Relaxed structures: amorphous Fe61B22P17

A learned potential made each cell by melting and quenching, and DFT then relaxed it at 0 K.

A cell of the glass, with its volume free (B21Fe60P17), relaxed in r2SCAN:
98
Lattice="10.058 0 0 0 10.058 0 0 0 10.058" pbc="T T T"
Fe 4.509 9.201 0.079
P 6.866 8.338 0.16
Fe 3.12 1.431 0.456
Fe 8.552 4.317 0.521
Fe 5.601 1.54 0.574
Fe 9.165 8.49 0.582
Fe 7.748 0.411 0.682
Fe 1.844 7.831 0.68
B 0.627 3.984 0.783
Fe 9.371 2.085 0.951
B 2.165 5.701 0.972
B 1.452 2.539 1.216
B 2.851 9.59 1.193
Fe 5.284 6.742 1.31
Fe 0.952 0.327 1.4
B 3.779 5.105 1.382
B 6.914 5.302 1.472
Fe 0.146 5.995 1.481
Fe 4.304 3.098 1.75
B 3.854 8.309 1.845
B 5.351 4.759 2.011
Fe 5.994 9.01 2.006
Fe 6.959 3.214 2.098
Fe 7.883 7.052 2.053
B 2.616 2.028 2.335
P 0.278 8.205 2.353
Fe 2.147 4.097 2.531
P 6.492 1.035 2.61
B 8.178 4.94 2.648
Fe 4.137 0.488 2.693
Fe 9.693 3.631 2.802
Fe 2.612 6.52 2.832
P 10.047 1.379 3.133
Fe 2.254 8.889 3.105
Fe 8.33 9.368 3.102
B 3.616 2.539 3.625
Fe 6.389 5.639 3.571
B 6.623 7.865 3.558
Fe 4.573 7.898 3.735
Fe 8.068 1.657 4.044
B 7.61 3.775 3.989
Fe 2.068 1.157 4.084
Fe 5.67 2.721 4.148
P 0.964 5.147 4.106
Fe 0.22 7.274 4.253
P 8.107 7.054 4.541
Fe 6.012 9.782 4.492
B 3.548 9.531 4.587
P 4.281 5.817 4.702
Fe 0.353 9.79 4.75
Fe 8.872 5.055 4.779
Fe 0.25 2.729 5.101
Fe 2.582 7.599 5.224
Fe 3.161 3.723 5.342
Fe 4.075 1.328 5.357
Fe 6.152 7.152 5.593
Fe 5.969 4.713 5.94
Fe 8.514 8.819 5.89
B 2.033 1.872 5.973
Fe 7.719 3.076 6.001
P 8.881 1.058 6.153
Fe 0.972 5.712 6.259
Fe 4.604 8.996 6.29
P 0.488 8.008 6.359
Fe 2.374 9.776 6.419
P 5.349 2.671 6.535
Fe 6.671 0.893 6.565
P 9.454 4.19 6.819
Fe 3.997 6.422 6.897
P 6.66 8.805 6.929
Fe 8.113 6.336 7.015
Fe 1.558 3.352 7.301
Fe 0.235 0.002 7.548
B 2.077 1.342 7.603
Fe 4.213 3.96 7.91
P 2.365 5.302 7.988
Fe 4.357 1.001 8.127
P 5.823 5.569 8.113
Fe 1.655 7.5 8.093
P 3.655 8.419 8.17
Fe 7.6 4.133 8.266
Fe 8.766 1.947 8.414
Fe 5.735 7.67 8.473
Fe 8.141 9.315 8.531
B 2.948 2.409 8.621
P 6.676 1.093 8.785
Fe 0.147 4.763 8.876
Fe 2.192 9.871 9.104
B 0.438 8.806 9.187
Fe 0.959 2.032 9.298
P 10.014 6.88 9.437
B 4.361 2.8 9.56
Fe 3.668 6.316 9.583
Fe 7.722 6.313 9.578
B 9.715 0.317 9.653
B 7.363 2.659 9.947
Fe 2.583 3.99 9.932
Fe 5.809 4.245 10.024

A cell of the glass, with its volume free (B23Fe62P17), relaxed in r2SCAN:
102
Lattice="10.1582 0 0 0 10.1582 0 0 0 10.1582" pbc="T T T"
Fe 1.08 2.098 0.257
B 4.362 3.761 0.264
Fe 2.981 0.001 0.46
Fe 8.187 8.005 0.536
Fe 0.418 9.566 0.607
Fe 8.3 5.428 0.846
Fe 2.139 7.431 0.836
P 10.128 7.1 0.914
P 8.209 10.076 1.016
P 7.364 3.288 1.213
B 1.536 3.886 1.388
Fe 3.172 5.03 1.492
Fe 3.224 2.43 1.612
Fe 9.598 3.547 1.592
Fe 5.662 4.85 1.62
B 6.863 6.729 1.606
Fe 4.74 7.079 1.569
P 5.196 0.353 1.682
B 1.639 0.863 2.014
Fe 9.671 1.188 2.109
Fe 6.508 8.687 2.098
P 2.23 9.02 2.27
B 1.099 2.499 2.363
Fe 0.78 5.629 2.405
Fe 7.166 1.352 2.458
B 4.069 3.872 2.803
P 2.773 6.755 2.82
Fe 8.644 6.936 2.849
Fe 3.59 0.353 3.108
B 9.162 5.016 3.225
Fe 7.477 3.934 3.308
Fe 8.64 9.285 3.304
B 2.177 1.765 3.556
Fe 2.07 3.873 3.591
B 5.533 4.025 3.591
Fe 6.392 6.234 3.567
Fe 4.298 8.087 3.847
Fe 1.116 10.009 3.845
Fe 9.817 3.145 4.026
B 5.382 1.023 4.141
B 6.266 2.47 4.157
Fe 4.114 5.468 4.163
P 9.464 1.017 4.335
P 6.44 8.726 4.343
Fe 4.017 2.578 4.427
P 0.286 8.088 4.525
P 0.399 5.111 4.761
Fe 1.996 6.566 4.898
Fe 7.329 0.547 4.989
P 2.821 0.387 5.101
Fe 8.279 5.319 5.253
Fe 8.259 7.834 5.292
P 7.848 2.911 5.385
Fe 1.188 1.869 5.598
Fe 5.894 4.523 5.669
Fe 5.778 7.022 5.728
Fe 4.837 9.735 5.688
Fe 2.156 4.131 6.132
P 3.596 7.642 6.139
B 4.159 3.502 6.205
Fe 1.769 8.924 6.241
Fe 9.602 9.87 6.24
Fe 5.809 2.038 6.314
Fe 9.79 3.631 6.512
Fe 10.078 6.656 6.464
Fe 3.398 1.6 6.839
Fe 3.947 5.539 6.86
Fe 7.014 9.265 6.953
B 10.126 1.701 7.204
Fe 7.431 6.527 7.295
Fe 8.131 1.581 7.413
Fe 7.321 3.887 7.442
B 8.744 8.145 7.393
B 8.976 5.176 7.569
P 5.45 0.457 7.856
B 0.599 5.027 7.911
Fe 2.033 6.812 7.909
Fe 5.148 7.65 7.934
B 5.745 5.405 7.973
Fe 3.385 9.517 8.047
P 0.479 8.523 8.061
Fe 1.376 2.973 8.21
Fe 4.196 3.484 8.245
Fe 1.178 0.464 8.332
B 2.374 4.805 8.298
B 6.313 2.28 8.401
B 7.492 8.061 8.706
B 9.693 1.596 8.932
B 7.788 5.293 8.924
Fe 9.408 6.7 8.921
Fe 8.813 9.746 8.888
P 3.013 1.613 9.109
Fe 9.244 3.733 9.191
Fe 4.005 5.677 9.437
Fe 6.266 4.01 9.578
Fe 6.338 6.607 9.772
P 3.868 8 9.763
Fe 5.945 9.332 9.77
Fe 7.833 1.729 9.903
B 2.628 3.806 9.951
Fe 1.019 5.21 10.03
Fe 5.183 1.78 10.101

A cell of the glass, with its volume free (B21Fe60P17), relaxed in r2SCAN:
98
Lattice="10.067 0 0 0 10.067 0 0 0 10.067" pbc="T T T"
B 2.019 2.369 0.13
Fe 6.765 4.433 0.145
Fe 8.322 8.408 0.151
P 7.542 0.473 0.312
Fe 0.478 6.987 0.432
Fe 9.248 1.923 0.682
Fe 6.499 6.915 0.651
Fe 3.215 3.992 0.792
B 1.154 1.011 0.924
Fe 3.673 7.365 1.133
B 4.021 9.685 1.067
Fe 9.338 4.658 1.227
B 8.525 6.538 1.263
P 1.527 5.313 1.409
P 4.992 5.372 1.436
Fe 3.122 1.447 1.59
Fe 1.982 9.13 1.591
Fe 6.059 9.12 1.567
P 7.698 3.182 1.738
Fe 5.435 2.795 1.92
P 9.849 8.43 1.906
B 5.043 0.819 2.024
Fe 1.171 3.023 2.106
Fe 8.413 10.04 2.405
B 3.303 3.175 2.598
Fe 7.161 5.329 2.648
Fe 7.757 7.686 2.849
P 9.475 1.861 3.045
Fe 9.919 6.279 2.96
Fe 5.17 6.991 3.033
Fe 4.039 9.415 3.093
Fe 1.396 0.677 3.319
Fe 2.377 6.704 3.254
Fe 4.611 4.555 3.464
Fe 8.94 3.96 3.645
Fe 6.235 0.729 3.709
B 2.303 8.721 3.663
B 5.939 8.75 3.778
Fe 4.059 1.811 3.985
P 6.15 2.945 4.084
Fe 0.307 8.611 4.08
Fe 2.482 3.483 4.356
P 7.768 9.38 4.473
P 0.793 4.768 4.569
P 8.46 6.068 4.638
B 5.02 5.94 4.864
Fe 8.109 2.123 5.068
Fe 6.691 7.309 5.105
Fe 4.244 7.937 5.113
Fe 0.537 2.282 5.183
B 2.114 7.814 5.196
P 4.785 0.099 5.267
Fe 2.51 9.944 5.316
B 0.428 0.169 5.405
Fe 6.764 4.628 5.444
Fe 2.95 5.837 5.503
Fe 4.416 3.814 5.769
Fe 0.45 6.658 5.764
P 2.64 2.077 6.181
Fe 9.186 4.36 6.174
B 0.915 8.704 6.194
Fe 5.954 1.869 6.281
Fe 8.913 9.104 6.34
B 9.442 1.048 6.426
Fe 1.591 4.107 6.833
B 7.509 3.154 6.889
Fe 5.3 6.234 6.852
B 7.877 1.312 7.033
Fe 8.211 6.489 6.957
P 5.021 8.525 7.106
Fe 2.718 8.267 7.286
Fe 1.165 0.503 7.437
Fe 3.959 0.536 7.425
P 3.558 5.003 7.601
Fe 9.508 2.64 7.866
Fe 5.706 3.955 7.857
P 0.287 5.68 7.865
Fe 0.311 7.957 8.145
Fe 6.548 10.036 8.069
B 5.217 1.907 8.197
B 7.79 4.268 8.199
B 8.368 8.333 8.18
Fe 3.165 2.745 8.431
Fe 6.546 7.645 8.41
B 6.692 5.671 8.469
Fe 9.084 0.267 8.59
Fe 7.236 2.204 8.84
Fe 2.194 5.855 9.164
B 0.74 1.509 9.302
Fe 4.724 5.869 9.319
Fe 8.603 6.005 9.283
Fe 4.527 8.614 9.341
Fe 2.573 0.359 9.488
Fe 0.795 3.883 9.474
P 2.202 8.137 9.532
B 8.691 3.679 9.608
P 5.024 3.077 9.822
Fe 5.242 0.858 10.012

A cell of the glass, with its volume free (B23Fe62P17), relaxed in r2SCAN:
102
Lattice="10.1948 0 0 0 10.1948 0 0 0 10.1948" pbc="T T T"
Fe 1.171 1.976 0.091
Fe 7.58 5.41 0.09
P 3.37 2.681 0.327
B 5.545 5.261 0.491
Fe 1.554 9.549 0.494
Fe 9.425 3.549 0.639
Fe 5.76 3.228 0.769
P 6.711 1.034 1.048
Fe 3.502 7.54 1.035
B 2.021 6.076 1.192
B 3.458 9.795 1.215
Fe 9.233 0.758 1.465
Fe 3.795 5.046 1.489
Fe 0.001 5.878 1.535
B 1.249 7.662 1.52
Fe 5.882 7.009 1.587
Fe 4.604 1.255 1.761
Fe 7.656 8.949 1.809
B 1.202 0.967 1.881
B 0.258 2.452 1.903
P 8.22 4.687 2.126
Fe 2.296 2.812 2.255
B 1.795 4.78 2.312
B 2.45 8.729 2.3
B 4.424 3.266 2.409
P 9.625 7.894 2.39
Fe 4.768 9.051 2.537
Fe 6.027 4.758 2.641
Fe 8.149 2.531 2.77
Fe 2.716 0.395 3.215
Fe 10.186 4.053 3.152
Fe 2.285 6.632 3.208
Fe 6.688 0.318 3.269
Fe 8.126 6.515 3.377
Fe 0.227 1.476 3.626
B 3.686 2.216 3.624
Fe 4.628 6.701 3.745
P 6.526 8.151 3.688
P 8.852 10.174 3.734
B 4.734 0.758 3.79
Fe 0.895 9.036 3.781
B 3.156 8.449 3.859
Fe 5.752 2.694 4.016
Fe 3.649 4.383 3.962
B 1.58 4.819 4.121
Fe 0.192 6.435 4.29
B 9.419 2.957 4.698
Fe 7.84 4.391 4.736
B 1.591 0.622 4.907
Fe 1.864 2.856 4.858
Fe 4.791 9.151 4.958
B 5.824 0.873 5.133
Fe 7.869 1.626 5.115
P 5.595 4.829 5.117
Fe 9.032 8.279 5.11
P 2.017 7.725 5.321
Fe 3.694 1.154 5.51
B 8.706 6.177 5.541
Fe 6.589 6.871 5.548
B 9.075 0.097 5.944
Fe 0.084 4.5 5.869
Fe 2.324 5.486 5.882
Fe 7.083 9.484 5.95
Fe 0.021 1.768 6.159
Fe 4.098 3.423 6.327
Fe 0.807 9.471 6.309
B 8.689 3.177 6.395
B 1.903 1.227 6.452
B 6.234 1.1 6.748
Fe 6.629 3.263 6.676
Fe 0.159 6.926 6.839
P 4.904 7.757 6.775
B 8.218 7.28 6.871
Fe 4.804 5.583 7.181
Fe 1.804 3.373 7.405
Fe 8.352 5.121 7.437
Fe 2.705 7.56 7.428
Fe 8.184 1.321 7.531
Fe 8.888 9.166 7.625
Fe 4.677 9.831 7.585
P 3.357 1.603 7.698
Fe 6.7 8.031 8.008
B 6.673 10.125 8.008
P 2.625 5.464 8.131
Fe 1.123 0.772 8.284
Fe 9.824 3.203 8.278
Fe 5.513 2.042 8.511
P 0.737 8.696 8.5
P 6.306 4.346 8.673
Fe 9.074 7.216 8.929
P 3.345 8.639 9.242
Fe 4.193 4.322 9.293
P 9.448 1.164 9.436
P 9.826 5.197 9.367
Fe 4.943 6.807 9.402
Fe 7.637 2.604 9.634
Fe 1.397 6.949 9.644
Fe 3.442 0.627 9.666
Fe 7.736 9.962 9.688
Fe 1.748 4.415 10.048
P 7.238 7.731 10.132
Fe 5.406 9.364 10.184
